Relaxed structures: Fm-3m Ni(111) on I4/mmm In(101)

7 cells of Ni(111) on 4 of In(101), with [12-3] along [010]; the film is strained by +2.5% and +1.9% in the plane and −2.5% along its normal. The learned potential PET-MAD placed the film on the substrate, for up to three pairs of terminations. DFT then relaxed up to 6 Å on each side of the interface, with the rest of the substrate held and the rest of the film rigid, and the same atoms of each slab alone.

The interface (In20Ni42), relaxed in r2SCAN+rVV10:
62
Lattice="6.614 0 0 3.307 5.7638 0 0 0 35.84" pbc="T T F"
In 1.653 1.05 6.641
In 4.96 1.05 6.641
In 3.307 3.932 6.641
In 6.614 3.932 6.641
In 3.307 0.064 9.349
In 6.614 0.064 9.349
In 4.961 2.946 9.349
In 8.268 2.946 9.349
In 3.307 1.969 11.979
In 6.614 1.969 11.979
In 4.96 4.851 11.979
In 8.267 4.851 11.979
In 1.573 0.991 14.61
In 3.404 3.805 14.633
In 6.657 3.833 14.62
In 4.879 0.891 14.656
In 2.908 0.162 17.221
In 6.475 0.361 17.239
In 5.053 2.981 17.219
In 8.38 3.45 17.225
Ni 6.413 4.178 19.346
Ni 1.231 0.052 19.426
Ni 5.938 1.724 19.426
Ni 8.756 5.007 19.413
Ni 3.602 0.926 19.492
Ni 1.68 2.483 19.505
Ni 3.994 3.368 19.472
Ni 5.005 0.616 21.41
Ni 7.346 1.423 21.416
Ni 3.102 2.267 21.433
Ni 5.467 3.098 21.383
Ni 7.818 3.912 21.389
Ni 3.568 4.743 21.404
Ni 5.946 5.55 21.39
Ni 6.411 0.34 23.379
Ni 2.16 1.161 23.371
Ni 4.528 1.993 23.37
Ni 6.882 2.813 23.364
Ni 2.629 3.641 23.371
Ni 4.996 4.461 23.364
Ni 7.358 5.281 23.366
Ni 1.221 0.065 25.351
Ni 3.583 0.889 25.351
Ni 5.945 1.712 25.351
Ni 1.693 2.536 25.351
Ni 4.055 3.359 25.351
Ni 6.418 4.182 25.351
Ni 8.78 5.006 25.351
Ni 5 0.614 27.305
Ni 7.362 1.438 27.305
Ni 3.111 2.261 27.305
Ni 5.473 3.085 27.305
Ni 7.835 3.908 27.305
Ni 3.583 4.731 27.305
Ni 5.945 5.555 27.305
Ni 6.418 0.34 29.258
Ni 2.166 1.163 29.258
Ni 4.528 1.987 29.258
Ni 6.89 2.81 29.258
Ni 2.638 3.634 29.258
Ni 5 4.457 29.258
Ni 7.362 5.28 29.258

The strained slab of Fm-3m Ni(111) alone (Ni42), relaxed in r2SCAN+rVV10:
42
Lattice="6.614 0 0 3.307 5.7638 0 0 0 23.04" pbc="T T F"
Ni 1.214 0.065 6.597
Ni 3.576 0.889 6.597
Ni 5.938 1.712 6.597
Ni 1.687 2.536 6.597
Ni 4.049 3.359 6.597
Ni 6.411 4.182 6.597
Ni 8.773 5.006 6.597
Ni 4.994 0.617 8.545
Ni 7.356 1.44 8.545
Ni 3.105 2.264 8.545
Ni 5.467 3.087 8.545
Ni 7.829 3.911 8.545
Ni 3.577 4.734 8.545
Ni 5.939 5.557 8.545
Ni 6.412 0.341 10.517
Ni 2.16 1.164 10.517
Ni 4.522 1.988 10.517
Ni 6.885 2.811 10.517
Ni 2.633 3.634 10.517
Ni 4.995 4.458 10.517
Ni 7.357 5.281 10.517
Ni 1.214 0.067 12.497
Ni 3.576 0.89 12.497
Ni 5.938 1.714 12.497
Ni 1.686 2.537 12.497
Ni 4.048 3.36 12.497
Ni 6.411 4.184 12.497
Ni 8.773 5.007 12.497
Ni 4.993 0.616 14.45
Ni 7.355 1.439 14.45
Ni 3.104 2.263 14.45
Ni 5.466 3.086 14.45
Ni 7.828 3.909 14.45
Ni 3.576 4.733 14.45
Ni 5.938 5.556 14.45
Ni 6.411 0.341 16.404
Ni 2.159 1.165 16.404
Ni 4.521 1.988 16.404
Ni 6.883 2.812 16.404
Ni 2.631 3.635 16.404
Ni 4.993 4.458 16.404
Ni 7.355 5.282 16.404
